Relaxed structures from a DFT study of an adlayer of atomic C on Si-terminated IrSi(011) (axes b < a < c)

They can include metastable forms and reference structures, such as a clean host or a free molecule. Learned potentials proposed many of the starting structures, and made any amorphous part.

A slab (CIr48Si48), relaxed in rev-vdW-DF2 with the first 48 atoms held:
97
Lattice="13.176 0 0 -5.5698 11.9409 0 0 0 22.5" pbc="T T F"
Si 6.923 2.416 6
Si -0.296 2.818 6
Si 2.237 5.401 6
Si 8.194 5.803 6
Si -2.449 8.386 6
Si 3.507 8.788 6
Si 6.04 11.371 6
Si -1.179 11.774 6
Ir 0.398 0.6 6.788
Ir 4.62 2.107 6.788
Ir 8.888 3.585 6.788
Ir -0.066 5.092 6.788
Ir 4.201 6.571 6.788
Ir 8.423 8.078 6.788
Ir -0.485 9.556 6.788
Ir 3.737 11.063 6.788
Ir 6.696 0.194 7.05
Ir 10.963 1.672 7.05
Ir 2.009 3.179 7.05
Ir 6.277 4.657 7.05
Ir -2.677 6.164 7.05
Ir 1.59 7.643 7.05
Ir 5.812 9.15 7.05
Ir -3.096 10.628 7.05
Si 2.703 0.961 7.837
Si 8.66 1.364 7.837
Si 11.193 3.947 7.837
Si 3.973 4.349 7.837
Si 6.506 6.932 7.837
Si -0.713 7.334 7.837
Si 1.82 9.917 7.837
Si 7.777 10.319 7.837
Si 12.434 0.724 8.916
Si 5.215 1.126 8.916
Si 7.747 3.709 8.916
Si 0.528 4.111 8.916
Si 3.061 6.694 8.916
Si 9.018 7.096 8.916
Si -1.625 9.68 8.916
Si 4.331 10.082 8.916
Ir 10.131 0.415 9.704
Ir 1.222 1.894 9.704
Ir 5.444 3.401 9.704
Ir 9.712 4.879 9.704
Ir 0.758 6.386 9.704
Ir 5.025 7.864 9.704
Ir -3.929 9.371 9.704
Ir 0.339 10.849 9.704
Ir 7.538 1.513 9.924
Ir 11.794 2.958 9.917
Ir 2.838 4.495 9.904
Ir 7.111 5.955 9.917
Ir -1.846 7.494 9.895
Ir 2.418 8.942 9.936
Ir 6.641 10.465 9.909
Ir -2.259 11.927 9.911
Si -1.166 5.264 10.622
Si 3.524 2.269 10.722
Si 4.811 5.637 10.747
Si 7.313 8.246 10.715
Si -4.546 11.591 10.744
Si 9.505 2.64 10.8
Si 0.154 8.594 10.773
Si 2.623 11.233 10.75
Si -3.237 8.469 11.842
Si 0.085 2.064 11.86
Si 6.162 2.498 11.896
Si 8.598 5.075 11.906
Si 1.414 5.515 11.899
Si 3.865 8.1 11.898
Si -0.767 11.097 11.886
Si 5.245 11.453 11.889
Ir -2.52 6.224 12.399
Ir 2.127 3.257 12.515
Ir 6.849 0.293 12.623
Ir 10.966 1.836 12.637
Ir -0.521 4.279 12.633
Ir 6.284 4.835 12.599
Ir 5.952 9.22 12.556
Ir -3.072 10.791 12.603
Ir 1.581 7.784 12.716
Ir 4.188 1.347 12.79
Ir 3.666 5.855 12.811
Ir 8.001 7.295 12.752
Ir -1.02 8.82 12.793
Ir 3.3 10.296 12.802
Ir 7.491 11.804 12.809
Ir 8.382 2.902 12.893
Si 1.862 1.046 13.404
Si 4.389 3.619 13.391
Si 5.656 7.022 13.4
Si 8.219 9.563 13.402
Si 0.955 10.008 13.425
Si 9.103 0.623 13.451
Si 10.393 4.014 13.629
Si -0.352 6.59 13.626
C -1.628 5.349 14.173

A slab (CIr48Si48), relaxed in rev-vdW-DF2 with the first 48 atoms held:
97
Lattice="13.176 0 0 -5.5698 11.9409 0 0 0 22.5" pbc="T T F"
Si 6.923 2.416 6
Si -0.296 2.818 6
Si 2.237 5.401 6
Si 8.194 5.803 6
Si -2.449 8.386 6
Si 3.507 8.788 6
Si 6.04 11.371 6
Si -1.179 11.774 6
Ir 0.398 0.6 6.788
Ir 4.62 2.107 6.788
Ir 8.888 3.585 6.788
Ir -0.066 5.092 6.788
Ir 4.201 6.571 6.788
Ir 8.423 8.078 6.788
Ir -0.485 9.556 6.788
Ir 3.737 11.063 6.788
Ir 6.696 0.194 7.05
Ir 10.963 1.672 7.05
Ir 2.009 3.179 7.05
Ir 6.277 4.657 7.05
Ir -2.677 6.164 7.05
Ir 1.59 7.643 7.05
Ir 5.812 9.15 7.05
Ir -3.096 10.628 7.05
Si 2.703 0.961 7.837
Si 8.66 1.364 7.837
Si 11.193 3.947 7.837
Si 3.973 4.349 7.837
Si 6.506 6.932 7.837
Si -0.713 7.334 7.837
Si 1.82 9.917 7.837
Si 7.777 10.319 7.837
Si 12.434 0.724 8.916
Si 5.215 1.126 8.916
Si 7.747 3.709 8.916
Si 0.528 4.111 8.916
Si 3.061 6.694 8.916
Si 9.018 7.096 8.916
Si -1.625 9.68 8.916
Si 4.331 10.082 8.916
Ir 10.131 0.415 9.704
Ir 1.222 1.894 9.704
Ir 5.444 3.401 9.704
Ir 9.712 4.879 9.704
Ir 0.758 6.386 9.704
Ir 5.025 7.864 9.704
Ir -3.929 9.371 9.704
Ir 0.339 10.849 9.704
Ir 7.527 1.504 9.917
Ir -1.379 2.985 9.943
Ir 2.842 4.495 9.917
Ir 7.113 5.961 9.914
Ir -1.841 7.479 9.925
Ir 6.644 10.459 9.911
Ir -2.257 11.938 9.917
Ir 2.443 8.976 9.953
Si 3.507 2.28 10.736
Si 7.333 8.234 10.746
Si -4.553 11.608 10.746
Si 9.509 2.632 10.791
Si -1.179 5.268 10.756
Si 4.827 5.631 10.758
Si 0.143 8.622 10.755
Si 2.626 11.264 10.772
Si 6.123 2.544 11.823
Si 5.243 11.464 11.814
Si 0.115 2.149 11.88
Si 8.629 5.154 11.89
Si 1.469 5.484 11.893
Si 3.92 8.084 11.88
Si -3.211 8.473 11.895
Si -0.763 11.083 11.877
Ir 11.004 1.825 12.633
Ir 2.183 3.266 12.597
Ir 6.331 4.845 12.62
Ir -2.511 6.261 12.627
Ir 1.616 7.814 12.607
Ir 5.973 9.245 12.562
Ir -3.072 10.819 12.592
Ir 6.875 0.361 12.679
Ir 4.224 1.342 12.778
Ir -0.484 4.33 12.798
Ir 3.712 5.862 12.825
Ir 8.016 7.332 12.821
Ir -0.973 8.869 12.82
Ir 3.349 10.269 12.779
Ir 7.495 11.842 12.81
Ir 8.346 2.862 12.867
Si 1.875 1.062 13.421
Si 4.442 3.622 13.427
Si -0.255 6.606 13.424
Si 5.687 7.034 13.431
Si 8.228 9.612 13.409
Si 1.026 10.028 13.426
Si 10.346 4.019 13.453
C 8.117 1.177 13.891
Si 9.741 0.267 13.974

A slab (C4Ir48Si48), relaxed in rev-vdW-DF2 with the first 48 atoms held:
100
Lattice="13.176 0 0 -5.5698 11.9409 0 0 0 22.5" pbc="T T F"
Si 6.923 2.416 6
Si -0.296 2.818 6
Si 2.237 5.401 6
Si 8.194 5.803 6
Si -2.449 8.386 6
Si 3.507 8.788 6
Si 6.04 11.371 6
Si -1.179 11.774 6
Ir 0.398 0.6 6.788
Ir 4.62 2.107 6.788
Ir 8.888 3.585 6.788
Ir -0.066 5.092 6.788
Ir 4.201 6.571 6.788
Ir 8.423 8.078 6.788
Ir -0.485 9.556 6.788
Ir 3.737 11.063 6.788
Ir 6.696 0.194 7.05
Ir 10.963 1.672 7.05
Ir 2.009 3.179 7.05
Ir 6.277 4.657 7.05
Ir -2.677 6.164 7.05
Ir 1.59 7.643 7.05
Ir 5.812 9.15 7.05
Ir -3.096 10.628 7.05
Si 2.703 0.961 7.837
Si 8.66 1.364 7.837
Si 11.193 3.947 7.837
Si 3.973 4.349 7.837
Si 6.506 6.932 7.837
Si -0.713 7.334 7.837
Si 1.82 9.917 7.837
Si 7.777 10.319 7.837
Si 12.434 0.724 8.916
Si 5.215 1.126 8.916
Si 7.747 3.709 8.916
Si 0.528 4.111 8.916
Si 3.061 6.694 8.916
Si 9.018 7.096 8.916
Si -1.625 9.68 8.916
Si 4.331 10.082 8.916
Ir 10.131 0.415 9.704
Ir 1.222 1.894 9.704
Ir 5.444 3.401 9.704
Ir 9.712 4.879 9.704
Ir 0.758 6.386 9.704
Ir 5.025 7.864 9.704
Ir -3.929 9.371 9.704
Ir 0.339 10.849 9.704
Ir 7.541 1.538 9.914
Ir 11.786 2.936 9.934
Ir 2.855 4.523 9.914
Ir 7.099 5.921 9.934
Ir -1.831 7.508 9.914
Ir 2.413 8.906 9.934
Ir 6.658 10.494 9.914
Ir -2.274 11.892 9.934
Si 3.511 2.279 10.6
Si -1.176 5.264 10.6
Si 7.314 8.249 10.6
Si 2.628 11.234 10.6
Si 9.533 2.589 10.821
Si 4.847 5.574 10.822
Si 0.16 8.56 10.821
Si -4.526 11.545 10.821
Si 0.047 1.991 11.901
Si 6.084 2.483 11.873
Si 8.537 4.976 11.901
Si 1.397 5.468 11.873
Si 3.85 7.961 11.901
Si -3.289 8.453 11.872
Si -0.836 10.947 11.901
Si 5.2 11.438 11.872
Ir 6.784 0.21 12.372
Ir 2.097 3.195 12.371
Ir -2.588 6.181 12.372
Ir 5.901 9.166 12.371
Ir 4.115 1.239 12.589
Ir -0.572 4.224 12.589
Ir 7.918 7.209 12.589
Ir 3.231 10.194 12.589
Ir 10.929 1.753 12.761
Ir 6.243 4.739 12.761
Ir 1.556 7.724 12.761
Ir -3.129 10.709 12.761
Ir 8.323 2.799 12.863
Ir 3.637 5.784 12.863
Ir -1.05 8.769 12.863
Ir 7.44 11.754 12.863
Si 8.993 0.528 13.609
Si 1.838 0.969 13.623
Si 4.307 3.514 13.609
Si 10.328 3.955 13.623
Si -0.379 6.499 13.61
Si 5.641 6.94 13.623
Si 8.11 9.484 13.609
Si 0.955 9.925 13.623
C 2.999 2.305 14.14
C -1.686 5.29 14.14
C 6.803 8.275 14.14
C 2.117 11.26 14.14

A slab (C4Ir48Si48), relaxed in rev-vdW-DF2 with the first 48 atoms held:
100
Lattice="13.176 0 0 -5.5698 11.9409 0 0 0 22.5" pbc="T T F"
Si 6.923 2.416 6
Si -0.296 2.818 6
Si 2.237 5.401 6
Si 8.194 5.803 6
Si -2.449 8.386 6
Si 3.507 8.788 6
Si 6.04 11.371 6
Si -1.179 11.774 6
Ir 0.398 0.6 6.788
Ir 4.62 2.107 6.788
Ir 8.888 3.585 6.788
Ir -0.066 5.092 6.788
Ir 4.201 6.571 6.788
Ir 8.423 8.078 6.788
Ir -0.485 9.556 6.788
Ir 3.737 11.063 6.788
Ir 6.696 0.194 7.05
Ir 10.963 1.672 7.05
Ir 2.009 3.179 7.05
Ir 6.277 4.657 7.05
Ir -2.677 6.164 7.05
Ir 1.59 7.643 7.05
Ir 5.812 9.15 7.05
Ir -3.096 10.628 7.05
Si 2.703 0.961 7.837
Si 8.66 1.364 7.837
Si 11.193 3.947 7.837
Si 3.973 4.349 7.837
Si 6.506 6.932 7.837
Si -0.713 7.334 7.837
Si 1.82 9.917 7.837
Si 7.777 10.319 7.837
Si 12.434 0.724 8.916
Si 5.215 1.126 8.916
Si 7.747 3.709 8.916
Si 0.528 4.111 8.916
Si 3.061 6.694 8.916
Si 9.018 7.096 8.916
Si -1.625 9.68 8.916
Si 4.331 10.082 8.916
Ir 10.131 0.415 9.704
Ir 1.222 1.894 9.704
Ir 5.444 3.401 9.704
Ir 9.712 4.879 9.704
Ir 0.758 6.386 9.704
Ir 5.025 7.864 9.704
Ir -3.929 9.371 9.704
Ir 0.339 10.849 9.704
Ir 7.508 1.491 9.909
Ir 11.796 2.956 9.909
Ir 2.822 4.485 9.911
Ir 7.117 5.946 9.911
Ir -1.866 7.462 9.909
Ir 2.423 8.927 9.909
Ir 6.625 10.455 9.91
Ir -2.256 11.916 9.91
Si 3.503 2.264 10.683
Si 9.494 2.647 10.696
Si -1.173 5.245 10.696
Si 4.817 5.624 10.683
Si 7.305 8.235 10.683
Si 0.121 8.618 10.695
Si 2.631 11.216 10.695
Si -4.556 11.594 10.683
Si 0.024 2.036 11.829
Si 6.08 2.376 11.829
Si 3.827 8.007 11.83
Si -3.293 8.346 11.829
Si 8.579 4.96 11.936
Si 1.311 5.393 11.936
Si -0.794 10.931 11.936
Si 5.113 11.364 11.935
Ir 6.77 0.182 12.431
Ir 10.92 1.735 12.432
Ir -2.603 6.152 12.432
Ir 1.547 7.705 12.431
Ir 2.054 3.159 12.502
Ir 6.24 4.691 12.502
Ir 5.857 9.13 12.502
Ir -3.133 10.661 12.502
Ir 4.104 1.228 12.704
Ir 3.623 5.73 12.704
Ir 7.907 7.2 12.704
Ir 7.426 11.701 12.704
Ir 8.349 2.734 12.764
Ir -0.61 4.245 12.764
Ir -1.023 8.704 12.763
Ir 3.192 10.215 12.764
Si 1.779 0.934 13.352
Si 4.34 3.5 13.353
Si 5.582 6.905 13.353
Si 8.143 9.471 13.353
Si 8.638 0.258 13.99
Si 10.199 3.459 13.991
Si -0.734 6.228 13.991
Si 0.826 9.431 13.99
C 9.738 1.687 14.209
C -2.145 5.06 14.209
C 0.364 7.659 14.208
C 1.658 11.031 14.208

A slab (C4Ir48Si48), relaxed in rev-vdW-DF2 with the first 48 atoms held:
100
Lattice="13.176 0 0 -5.5698 11.9409 0 0 0 22.5" pbc="T T F"
Si 6.923 2.416 6
Si -0.296 2.818 6
Si 2.237 5.401 6
Si 8.194 5.803 6
Si -2.449 8.386 6
Si 3.507 8.788 6
Si 6.04 11.371 6
Si -1.179 11.774 6
Ir 0.398 0.6 6.788
Ir 4.62 2.107 6.788
Ir 8.888 3.585 6.788
Ir -0.066 5.092 6.788
Ir 4.201 6.571 6.788
Ir 8.423 8.078 6.788
Ir -0.485 9.556 6.788
Ir 3.737 11.063 6.788
Ir 6.696 0.194 7.05
Ir 10.963 1.672 7.05
Ir 2.009 3.179 7.05
Ir 6.277 4.657 7.05
Ir -2.677 6.164 7.05
Ir 1.59 7.643 7.05
Ir 5.812 9.15 7.05
Ir -3.096 10.628 7.05
Si 2.703 0.961 7.837
Si 8.66 1.364 7.837
Si 11.193 3.947 7.837
Si 3.973 4.349 7.837
Si 6.506 6.932 7.837
Si -0.713 7.334 7.837
Si 1.82 9.917 7.837
Si 7.777 10.319 7.837
Si 12.434 0.724 8.916
Si 5.215 1.126 8.916
Si 7.747 3.709 8.916
Si 0.528 4.111 8.916
Si 3.061 6.694 8.916
Si 9.018 7.096 8.916
Si -1.625 9.68 8.916
Si 4.331 10.082 8.916
Ir 10.131 0.415 9.704
Ir 1.222 1.894 9.704
Ir 5.444 3.401 9.704
Ir 9.712 4.879 9.704
Ir 0.758 6.386 9.704
Ir 5.025 7.864 9.704
Ir -3.929 9.371 9.704
Ir 0.339 10.849 9.704
Ir 7.536 1.534 9.916
Ir 11.789 2.936 9.929
Ir 2.83 4.511 9.881
Ir -1.837 7.496 9.916
Ir 2.415 8.91 9.932
Ir 6.635 10.455 9.906
Ir -2.257 11.906 9.921
Ir 7.103 5.952 9.955
Si 3.502 2.295 10.584
Si -1.174 5.257 10.598
Si 2.63 11.233 10.613
Si 7.302 8.24 10.728
Si -4.591 11.611 10.698
Si 9.521 2.611 10.793
Si 4.825 5.59 10.769
Si 0.171 8.55 10.806
Si -0.81 10.939 11.849
Si 0.079 1.978 11.928
Si 6.064 2.464 11.882
Si 8.526 5.009 11.919
Si 1.381 5.47 11.864
Si 3.82 7.969 11.884
Si -3.302 8.361 11.859
Si 5.175 11.382 11.899
Ir 2.082 3.211 12.336
Ir 6.776 0.209 12.377
Ir -2.566 6.143 12.393
Ir -3.147 10.675 12.404
Ir 5.894 9.155 12.532
Ir 4.075 1.219 12.553
Ir -0.569 4.204 12.584
Ir 3.199 10.178 12.612
Ir 10.932 1.706 12.68
Ir 6.226 4.717 12.706
Ir 8.334 2.793 12.838
Ir 3.624 5.751 12.801
Ir 7.941 7.219 12.773
Ir 1.537 7.708 12.777
Ir -1.051 8.757 12.816
Ir 7.491 11.745 12.828
Si 5.584 6.947 13.442
Si 8.982 0.524 13.608
Si 4.225 3.455 13.606
Si 10.342 3.916 13.609
Si -0.384 6.483 13.628
Si 8.08 9.425 13.611
Si 0.929 9.921 13.628
Si 1.882 0.652 13.872
C 2.873 2.202 14.053
C 2.091 11.264 14.148
C -1.666 5.24 14.155
C -4.18 10.847 14.285

A slab (C4Ir48Si48), relaxed in rev-vdW-DF2 with the first 48 atoms held:
100
Lattice="13.176 0 0 -5.5698 11.9409 0 0 0 22.5" pbc="T T F"
Si 6.923 2.416 6
Si -0.296 2.818 6
Si 2.237 5.401 6
Si 8.194 5.803 6
Si -2.449 8.386 6
Si 3.507 8.788 6
Si 6.04 11.371 6
Si -1.179 11.774 6
Ir 0.398 0.6 6.788
Ir 4.62 2.107 6.788
Ir 8.888 3.585 6.788
Ir -0.066 5.092 6.788
Ir 4.201 6.571 6.788
Ir 8.423 8.078 6.788
Ir -0.485 9.556 6.788
Ir 3.737 11.063 6.788
Ir 6.696 0.194 7.05
Ir 10.963 1.672 7.05
Ir 2.009 3.179 7.05
Ir 6.277 4.657 7.05
Ir -2.677 6.164 7.05
Ir 1.59 7.643 7.05
Ir 5.812 9.15 7.05
Ir -3.096 10.628 7.05
Si 2.703 0.961 7.837
Si 8.66 1.364 7.837
Si 11.193 3.947 7.837
Si 3.973 4.349 7.837
Si 6.506 6.932 7.837
Si -0.713 7.334 7.837
Si 1.82 9.917 7.837
Si 7.777 10.319 7.837
Si 12.434 0.724 8.916
Si 5.215 1.126 8.916
Si 7.747 3.709 8.916
Si 0.528 4.111 8.916
Si 3.061 6.694 8.916
Si 9.018 7.096 8.916
Si -1.625 9.68 8.916
Si 4.331 10.082 8.916
Ir 10.131 0.415 9.704
Ir 1.222 1.894 9.704
Ir 5.444 3.401 9.704
Ir 9.712 4.879 9.704
Ir 0.758 6.386 9.704
Ir 5.025 7.864 9.704
Ir -3.929 9.371 9.704
Ir 0.339 10.849 9.704
Ir 7.53 1.532 9.902
Ir 11.782 2.949 9.937
Ir 2.826 4.501 9.9
Ir 7.106 5.939 9.934
Ir -1.853 7.468 9.92
Ir 2.433 8.925 9.906
Ir 6.648 10.472 9.925
Ir -2.262 11.896 9.911
Si 3.511 2.276 10.577
Si 2.624 11.243 10.608
Si -1.169 5.236 10.685
Si 4.843 5.59 10.732
Si 7.307 8.242 10.697
Si 0.121 8.617 10.696
Si 9.52 2.602 10.802
Si -4.56 11.594 10.756
Si 3.869 7.987 11.825
Si -3.266 8.357 11.85
Si 0.003 2.002 11.918
Si 6.056 2.466 11.861
Si 8.512 4.983 11.913
Si 1.335 5.393 11.882
Si -0.77 10.909 11.933
Si 5.173 11.394 11.919
Ir 6.765 0.222 12.351
Ir 2.069 3.146 12.351
Ir -2.608 6.129 12.422
Ir 1.571 7.696 12.398
Ir 5.886 9.157 12.533
Ir -3.115 10.666 12.544
Ir 4.096 1.206 12.551
Ir 3.196 10.187 12.599
Ir 10.902 1.724 12.713
Ir 6.217 4.716 12.7
Ir 3.612 5.73 12.714
Ir 7.916 7.216 12.716
Ir 8.29 2.761 12.833
Ir -0.584 4.253 12.768
Ir -0.967 8.719 12.81
Ir 7.455 11.739 12.834
Si 5.572 6.939 13.402
Si 8.174 9.465 13.392
Si 1.855 0.904 13.584
Si 4.265 3.506 13.571
Si 8.885 0.453 13.654
Si 10.223 3.825 13.672
Si -0.606 6.34 13.911
Si 0.981 9.521 13.928
C 3 2.254 14.115
C 1.927 11.126 14.052
C 0.488 7.748 14.237
C -2.019 5.235 14.294

A slab (C8Ir48Si48), relaxed in rev-vdW-DF2 with the first 48 atoms held:
104
Lattice="13.176 0 0 -5.5698 11.9409 0 0 0 22.5" pbc="T T F"
Si 6.923 2.416 6
Si -0.296 2.818 6
Si 2.237 5.401 6
Si 8.194 5.803 6
Si -2.449 8.386 6
Si 3.507 8.788 6
Si 6.04 11.371 6
Si -1.179 11.774 6
Ir 0.398 0.6 6.788
Ir 4.62 2.107 6.788
Ir 8.888 3.585 6.788
Ir -0.066 5.092 6.788
Ir 4.201 6.571 6.788
Ir 8.423 8.078 6.788
Ir -0.485 9.556 6.788
Ir 3.737 11.063 6.788
Ir 6.696 0.194 7.05
Ir 10.963 1.672 7.05
Ir 2.009 3.179 7.05
Ir 6.277 4.657 7.05
Ir -2.677 6.164 7.05
Ir 1.59 7.643 7.05
Ir 5.812 9.15 7.05
Ir -3.096 10.628 7.05
Si 2.703 0.961 7.837
Si 8.66 1.364 7.837
Si 11.193 3.947 7.837
Si 3.973 4.349 7.837
Si 6.506 6.932 7.837
Si -0.713 7.334 7.837
Si 1.82 9.917 7.837
Si 7.777 10.319 7.837
Si 12.434 0.724 8.916
Si 5.215 1.126 8.916
Si 7.747 3.709 8.916
Si 0.528 4.111 8.916
Si 3.061 6.694 8.916
Si 9.018 7.096 8.916
Si -1.625 9.68 8.916
Si 4.331 10.082 8.916
Ir 10.131 0.415 9.704
Ir 1.222 1.894 9.704
Ir 5.444 3.401 9.704
Ir 9.712 4.879 9.704
Ir 0.758 6.386 9.704
Ir 5.025 7.864 9.704
Ir -3.929 9.371 9.704
Ir 0.339 10.849 9.704
Ir 7.494 1.493 9.919
Ir -1.373 2.945 9.92
Ir 2.808 4.478 9.919
Ir 7.116 5.93 9.919
Ir -1.878 7.463 9.92
Ir 2.43 8.915 9.919
Ir 6.611 10.449 9.919
Ir -2.257 11.901 9.92
Si 3.503 2.265 10.656
Si 9.503 2.639 10.657
Si -1.183 5.25 10.657
Si 4.816 5.625 10.656
Si 7.306 8.235 10.656
Si 0.13 8.61 10.657
Si 2.62 11.22 10.656
Si -4.556 11.595 10.657
Si 0.028 1.902 11.888
Si 5.956 2.322 11.888
Si 8.518 4.887 11.888
Si 1.27 5.308 11.888
Si 3.831 7.873 11.888
Si -3.416 8.293 11.887
Si -0.855 10.858 11.888
Si 5.073 11.278 11.888
Ir 6.687 0.116 12.382
Ir 10.896 1.631 12.382
Ir 2.001 3.102 12.382
Ir 6.21 4.617 12.382
Ir -2.686 6.087 12.383
Ir 1.523 7.602 12.382
Ir 5.803 9.072 12.382
Ir -3.163 10.587 12.383
Ir 4.004 1.178 12.678
Ir 8.306 2.634 12.678
Ir -0.682 4.163 12.678
Ir 3.62 5.619 12.678
Ir 7.807 7.148 12.678
Ir -1.067 8.604 12.677
Ir 3.12 10.134 12.677
Ir 7.422 11.589 12.678
Si 8.582 0.161 13.928
Si 1.645 0.385 13.928
Si 3.897 3.147 13.928
Si 10.135 3.368 13.929
Si -0.791 6.13 13.929
Si 5.45 6.356 13.927
Si 7.702 9.118 13.927
Si 0.762 9.338 13.929
C 9.686 1.592 14.148
C 2.478 1.989 14.148
C 5 4.58 14.147
C -2.21 4.973 14.148
C 0.312 7.562 14.148
C 6.281 7.961 14.148
C -4.37 10.549 14.149
C 1.594 10.943 14.148

A slab (C8Ir48Si48), relaxed in rev-vdW-DF2 with the first 48 atoms held:
104
Lattice="13.176 0 0 -5.5698 11.9409 0 0 0 22.5" pbc="T T F"
Si 6.923 2.416 6
Si -0.296 2.818 6
Si 2.237 5.401 6
Si 8.194 5.803 6
Si -2.449 8.386 6
Si 3.507 8.788 6
Si 6.04 11.371 6
Si -1.179 11.774 6
Ir 0.398 0.6 6.788
Ir 4.62 2.107 6.788
Ir 8.888 3.585 6.788
Ir -0.066 5.092 6.788
Ir 4.201 6.571 6.788
Ir 8.423 8.078 6.788
Ir -0.485 9.556 6.788
Ir 3.737 11.063 6.788
Ir 6.696 0.194 7.05
Ir 10.963 1.672 7.05
Ir 2.009 3.179 7.05
Ir 6.277 4.657 7.05
Ir -2.677 6.164 7.05
Ir 1.59 7.643 7.05
Ir 5.812 9.15 7.05
Ir -3.096 10.628 7.05
Si 2.703 0.961 7.837
Si 8.66 1.364 7.837
Si 11.193 3.947 7.837
Si 3.973 4.349 7.837
Si 6.506 6.932 7.837
Si -0.713 7.334 7.837
Si 1.82 9.917 7.837
Si 7.777 10.319 7.837
Si 12.434 0.724 8.916
Si 5.215 1.126 8.916
Si 7.747 3.709 8.916
Si 0.528 4.111 8.916
Si 3.061 6.694 8.916
Si 9.018 7.096 8.916
Si -1.625 9.68 8.916
Si 4.331 10.082 8.916
Ir 10.131 0.415 9.704
Ir 1.222 1.894 9.704
Ir 5.444 3.401 9.704
Ir 9.712 4.879 9.704
Ir 0.758 6.386 9.704
Ir 5.025 7.864 9.704
Ir -3.929 9.371 9.704
Ir 0.339 10.849 9.704
Ir 7.515 1.514 9.905
Ir 2.817 4.476 9.925
Ir 7.12 5.937 9.914
Ir -1.86 7.475 9.94
Ir 2.437 8.909 9.896
Ir 6.621 10.45 9.893
Ir -2.268 11.909 9.92
Ir 11.781 2.927 9.991
Si 2.626 11.229 10.586
Si 3.505 2.264 10.675
Si 9.496 2.609 10.721
Si -1.172 5.244 10.676
Si 4.826 5.626 10.666
Si 7.31 8.243 10.677
Si 0.137 8.618 10.656
Si -4.606 11.605 10.746
Si 8.537 4.963 11.85
Si 5.161 11.383 11.816
Si 0.035 1.943 11.934
Si 6.036 2.401 11.886
Si 1.331 5.316 11.883
Si 3.916 7.899 11.888
Si -3.36 8.348 11.892
Si -0.808 10.904 11.884
Ir 6.735 0.175 12.33
Ir 1.587 7.618 12.344
Ir 2.042 3.114 12.436
Ir 6.267 4.691 12.411
Ir -2.644 6.129 12.42
Ir 5.86 9.16 12.404
Ir -3.116 10.652 12.374
Ir 3.171 10.142 12.56
Ir 4.097 1.232 12.701
Ir -0.643 4.2 12.733
Ir 3.678 5.661 12.715
Ir 7.863 7.222 12.717
Ir -0.981 8.657 12.719
Ir 8.376 2.678 12.801
Ir 10.997 1.587 13.072
Ir 7.464 11.696 13.158
Si 8.791 0.355 13.65
Si 10.193 3.858 13.644
Si 3.984 3.229 13.934
Si -0.611 6.298 13.866
Si 0.939 9.459 13.858
Si 5.513 6.429 13.957
Si 7.786 9.188 13.988
C 1.876 11.038 14.049
Si 1.95 0.345 14.057
C 2.623 2.027 14.211
C 5.076 4.652 14.195
C 0.491 7.693 14.187
C 6.337 8.048 14.161
C -2.03 5.233 14.305
C -4.191 10.528 14.275
C 11.899 0.641 14.411

A slab (C12Ir48Si48), relaxed in rev-vdW-DF2 with the first 48 atoms held:
108
Lattice="13.176 0 0 -5.5698 11.9409 0 0 0 22.5" pbc="T T F"
Si 6.923 2.416 6
Si -0.296 2.818 6
Si 2.237 5.401 6
Si 8.194 5.803 6
Si -2.449 8.386 6
Si 3.507 8.788 6
Si 6.04 11.371 6
Si -1.179 11.774 6
Ir 0.398 0.6 6.788
Ir 4.62 2.107 6.788
Ir 8.888 3.585 6.788
Ir -0.066 5.092 6.788
Ir 4.201 6.571 6.788
Ir 8.423 8.078 6.788
Ir -0.485 9.556 6.788
Ir 3.737 11.063 6.788
Ir 6.696 0.194 7.05
Ir 10.963 1.672 7.05
Ir 2.009 3.179 7.05
Ir 6.277 4.657 7.05
Ir -2.677 6.164 7.05
Ir 1.59 7.643 7.05
Ir 5.812 9.15 7.05
Ir -3.096 10.628 7.05
Si 2.703 0.961 7.837
Si 8.66 1.364 7.837
Si 11.193 3.947 7.837
Si 3.973 4.349 7.837
Si 6.506 6.932 7.837
Si -0.713 7.334 7.837
Si 1.82 9.917 7.837
Si 7.777 10.319 7.837
Si 12.434 0.724 8.916
Si 5.215 1.126 8.916
Si 7.747 3.709 8.916
Si 0.528 4.111 8.916
Si 3.061 6.694 8.916
Si 9.018 7.096 8.916
Si -1.625 9.68 8.916
Si 4.331 10.082 8.916
Ir 10.131 0.415 9.704
Ir 1.222 1.894 9.704
Ir 5.444 3.401 9.704
Ir 9.712 4.879 9.704
Ir 0.758 6.386 9.704
Ir 5.025 7.864 9.704
Ir -3.929 9.371 9.704
Ir 0.339 10.849 9.704
Ir 7.519 1.481 9.903
Ir 11.781 2.96 9.893
Ir -1.852 7.446 9.891
Ir 2.41 8.935 9.895
Ir 6.654 10.463 9.949
Ir 2.85 4.508 9.97
Ir 7.122 5.987 9.953
Ir -2.262 11.934 10.024
Si 3.465 2.311 10.744
Si 4.862 5.629 10.748
Si -4.545 11.602 10.746
Si 9.454 2.656 10.764
Si -1.149 5.212 10.766
Si 7.312 8.263 10.772
Si 0.085 8.617 10.768
Si 2.669 11.181 10.762
Si 0.06 2.081 11.782
Si 6.023 2.331 11.788
Si 3.865 8.026 11.792
Si -3.235 8.412 11.751
Si 8.756 5.042 11.872
Si 1.303 5.549 11.872
Si -0.697 10.935 11.894
Si 5.153 11.543 11.878
Ir 6.855 0.207 12.437
Ir 1.58 7.832 12.447
Ir 10.96 1.895 12.462
Ir -2.458 6.263 12.467
Ir 6.415 4.956 12.626
Ir 4.012 1.094 12.723
Ir 2.167 3.406 12.672
Ir 6.094 9.414 12.671
Ir 3.576 5.738 12.758
Ir 8.029 7.172 12.797
Ir -3.004 10.729 12.848
Ir 7.411 11.788 12.784
Ir 8.395 2.919 13.034
Ir -0.464 4.363 13.082
Ir 3.37 10.317 13.061
Ir -0.965 8.855 13.187
C 2.354 0.629 13.633
C 6.501 3.22 13.585
C 3.757 3.992 13.615
C 6.364 6.578 13.655
C 4.516 8.821 13.679
C 7.656 10.05 13.671
C 0.616 2.877 13.775
Si 8.708 0.491 14.067
Si 10.36 3.628 14.103
Si -0.644 6.451 14.135
Si 1.082 9.55 14.122
C -2.571 9.365 14.161
C 9.857 1.866 14.348
Si 4.875 2.636 14.27
Si 4.674 7.08 14.32
Si 8.828 8.761 14.288
C 1.778 11.213 14.346
C -2.043 5.255 14.36
C 0.576 7.782 14.38
Si 0.776 1.164 14.512
